Relaxed crystal structures

YRh5 (P6/mmm), relaxed in r2SCAN:
{"group": "P6/mmm", "cell": {"a": 5.183, "c": 4.298}, "sites": [["Y", "1a", 0, 0, 0], ["Rh", "2c", "1/3", "2/3", 0], ["Rh", "3g", 0.5, 0, 0.5]]}

YPd2Al3 (P6/mmm), relaxed in r2SCAN:
{"group": "P6/mmm", "cell": {"a": 5.363, "c": 4.219}, "sites": [["Y", "1a", 0, 0, 0], ["Pd", "2c", "1/3", "2/3", 0], ["Al", "3g", 0.5, 0, 0.5]]}

YAg5 (P6/mmm), relaxed in r2SCAN:
{"group": "P6/mmm", "cell": {"a": 5.502, "c": 4.64}, "sites": [["Y", "1a", 0, 0, 0], ["Ag", "2c", "1/3", "2/3", 0], ["Ag", "3g", 0.5, 0, 0.5]]}

YRu3Si2 (P6/mmm), relaxed in r2SCAN:
{"group": "P6/mmm", "cell": {"a": 5.524, "c": 3.631}, "sites": [["Y", "1a", 0, 0, 0], ["Si", "2c", "1/3", "2/3", 0], ["Ru", "3g", 0.5, 0, 0.5]]}

YCu2Ag3 (P6/mmm), relaxed in r2SCAN:
{"group": "P6/mmm", "cell": {"a": 5.452, "c": 4.227}, "sites": [["Y", "1a", 0, 0, 0], ["Cu", "2c", "1/3", "2/3", 0], ["Ag", "3g", 0.5, 0, 0.5]]}

YZn5 (P6/mmm), relaxed in r2SCAN:
{"group": "P6/mmm", "cell": {"a": 5.262, "c": 4.14}, "sites": [["Y", "1a", 0, 0, 0], ["Zn", "2c", "1/3", "2/3", 0], ["Zn", "3g", 0.5, 0, 0.5]]}

YAg3Al2 (P6/mmm), relaxed in r2SCAN:
{"group": "P6/mmm", "cell": {"a": 5.596, "c": 4.245}, "sites": [["Y", "1a", 0, 0, 0], ["Al", "2c", "1/3", "2/3", 0], ["Ag", "3g", 0.5, 0, 0.5]]}

YAg3Zn2 (P6/mmm), relaxed in r2SCAN:
{"group": "P6/mmm", "cell": {"a": 5.571, "c": 4.226}, "sites": [["Y", "1a", 0, 0, 0], ["Zn", "2c", "1/3", "2/3", 0], ["Ag", "3g", 0.5, 0, 0.5]]}
